Relaxed structures: Ga2Al

Films of Ga2Al with (001) faces were cut to different thicknesses. Each has the bulk's composition, and bare surfaces. The in-plane lattice was held at the bulk's, and all atoms relaxed.

Ga2Al (P4/mmm), relaxed in r2SCAN (our DFT code):
{"group": "P4/mmm", "cell": {"a": 2.944, "c": 6.142}, "sites": [["Al", "1c", 0.5, 0.5, 0], ["Ga", "2g", 0, 0, 0.2946]]}

Ga2Al (P4/mmm), relaxed in PBEsol (our DFT code):
{"group": "P4/mmm", "cell": {"a": 2.917, "c": 6.25}, "sites": [["Al", "1c", 0.5, 0.5, 0], ["Ga", "2g", 0, 0, 0.2968]]}

Ga2Al (P4/mmm), relaxed in GAM (VASP) (doubtful: it relaxed to a cell whose proportions differ from the given one's by over 8%):
{"group": "P4/mmm", "cell": {"a": 2.882, "c": 6.624}, "sites": [["Al", "1c", 0.5, 0.5, 0], ["Ga", "2g", 0, 0, 0.2915]]}

Ga2Al (P4/mmm), relaxed in r2SCAN+D3(BJ) (VASP):
{"group": "P4/mmm", "cell": {"a": 2.918, "c": 6.115}, "sites": [["Al", "1c", 0.5, 0.5, 0], ["Ga", "2g", 0, 0, 0.2953]]}

Ga2Al (P4/mmm), relaxed in LDA (CP2K):
{"group": "P4/mmm", "cell": {"a": 2.916, "c": 6.091}, "sites": [["Al", "1c", 0.5, 0.5, 0], ["Ga", "2g", 0, 0, 0.2951]]}

The (001) surface of Ga2Al (P4/mmm), 6.1 Å film, relaxed in r2SCAN (our DFT code):
3
Lattice="2.9442 0 0 0 2.9442 0 0 0 16.5949" pbc="T T F"
Ga 0 0 6.384
Al 1.472 1.472 8.297
Ga 0 0 10.211

The (001) surface of Ga2Al (P4/mmm), 6.1 Å film, relaxed in PBEsol (our DFT code):
3
Lattice="2.9168 0 0 0 2.9168 0 0 0 16.5949" pbc="T T F"
Ga 0 0 6.254
Al 1.458 1.458 8.297
Ga 0 0 10.341

The (001) surface of Ga2Al (P4/mmm), 6.1 Å film, relaxed in GAM (VASP):
3
Lattice="2.88 0 0 0 2.88 0 0 0 16.5949" pbc="T T F"
Ga 0 0 6.234
Al 1.44 1.44 8.297
Ga 0 0 10.361

The (001) surface of Ga2Al (P4/mmm), 6.1 Å film, relaxed in r2SCAN+D3(BJ) (VASP):
3
Lattice="2.9181 0 0 0 2.9181 0 0 0 16.5949" pbc="T T F"
Ga 0 0 6.349
Al 1.459 1.459 8.297
Ga 0 0 10.245

The (001) surface of Ga2Al (P4/mmm), 6.1 Å film, relaxed in LDA (CP2K):
3
Lattice="2.916 0 0 0 2.916 0 0 0 16.5949" pbc="T T F"
Ga 0 0 6.351
Al 1.458 1.458 8.297
Ga 0 0 10.244

The (001) surface of Ga2Al (P4/mmm), 12.2 Å film, relaxed in r2SCAN (our DFT code):
6
Lattice="2.9442 0 0 0 2.9442 0 0 0 22.7142" pbc="T T F"
Ga 0 0 6.332
Al 1.472 1.472 8.266
Ga 0 0 10.09
Ga 0 0 12.624
Al 1.472 1.472 14.448
Ga 0 0 16.382

The (001) surface of Ga2Al (P4/mmm), 12.2 Å film, relaxed in PBEsol (our DFT code):
6
Lattice="2.9168 0 0 0 2.9168 0 0 0 22.7142" pbc="T T F"
Ga 0 0 6.289
Al 1.458 1.458 8.237
Ga 0 0 10.089
Ga 0 0 12.625
Al 1.458 1.458 14.478
Ga 0 0 16.425

The (001) surface of Ga2Al (P4/mmm), 12.2 Å film, relaxed in GAM (VASP):
6
Lattice="2.88 0 0 0 2.88 0 0 0 22.7142" pbc="T T F"
Ga 0 0 6.169
Al 1.44 1.44 8.134
Ga 0 0 10.03
Ga 0 0 12.684
Al 1.44 1.44 14.58
Ga 0 0 16.546

The (001) surface of Ga2Al (P4/mmm), 12.2 Å film, relaxed in r2SCAN+D3(BJ) (VASP):
6
Lattice="2.9181 0 0 0 2.9181 0 0 0 22.7142" pbc="T T F"
Ga 0 0 6.349
Al 1.459 1.459 8.282
Ga 0 0 10.099
Ga 0 0 12.615
Al 1.459 1.459 14.433
Ga 0 0 16.365

The (001) surface of Ga2Al (P4/mmm), 12.2 Å film, relaxed in LDA (CP2K):
6
Lattice="2.916 0 0 0 2.916 0 0 0 22.7142" pbc="T T F"
Ga 0 0 6.376
Al 1.458 1.458 8.292
Ga 0 0 10.104
Ga 0 0 12.61
Al 1.458 1.458 14.422
Ga 0 0 16.338

The (001) surface of Ga2Al (P4/mmm), 18.4 Å film, relaxed in r2SCAN (our DFT code):
9
Lattice="2.9442 0 0 0 2.9442 0 0 0 28.8334" pbc="T T F"
Ga 0 0 6.369
Al 1.472 1.472 8.287
Ga 0 0 10.094
Ga 0 0 12.61
Al 1.472 1.472 14.417
Ga 0 0 16.223
Ga 0 0 18.74
Al 1.472 1.472 20.546
Ga 0 0 22.465

The (001) surface of Ga2Al (P4/mmm), 18.4 Å film, relaxed in PBEsol (our DFT code):
9
Lattice="2.9168 0 0 0 2.9168 0 0 0 28.8334" pbc="T T F"
Ga 0 0 6.254
Al 1.458 1.458 8.209
Ga 0 0 10.055
Ga 0 0 12.581
Al 1.458 1.458 14.417
Ga 0 0 16.253
Ga 0 0 18.779
Al 1.458 1.458 20.624
Ga 0 0 22.579

The (001) surface of Ga2Al (P4/mmm), 18.4 Å film, relaxed in GAM (VASP):
9
Lattice="2.88 0 0 0 2.88 0 0 0 28.8334" pbc="T T F"
Ga 0 0 5.866
Al 1.44 1.44 7.845
Ga 0 0 9.76
Ga 0 0 12.485
Al 1.44 1.44 14.417
Ga 0 0 16.348
Ga 0 0 19.073
Al 1.44 1.44 20.989
Ga 0 0 22.968

The (001) surface of Ga2Al (P4/mmm), 18.4 Å film, relaxed in r2SCAN+D3(BJ) (VASP):
9
Lattice="2.9181 0 0 0 2.9181 0 0 0 28.8334" pbc="T T F"
Ga 0 0 6.385
Al 1.459 1.459 8.305
Ga 0 0 10.112
Ga 0 0 12.614
Al 1.459 1.459 14.417
Ga 0 0 16.22
Ga 0 0 18.722
Al 1.459 1.459 20.528
Ga 0 0 22.448

The (001) surface of Ga2Al (P4/mmm), 18.4 Å film, relaxed in LDA (CP2K):
9
Lattice="2.916 0 0 0 2.916 0 0 0 28.8334" pbc="T T F"
Ga 0 0 6.438
Al 1.458 1.458 8.343
Ga 0 0 10.135
Ga 0 0 12.627
Al 1.458 1.458 14.417
Ga 0 0 16.207
Ga 0 0 18.699
Al 1.458 1.458 20.491
Ga 0 0 22.396
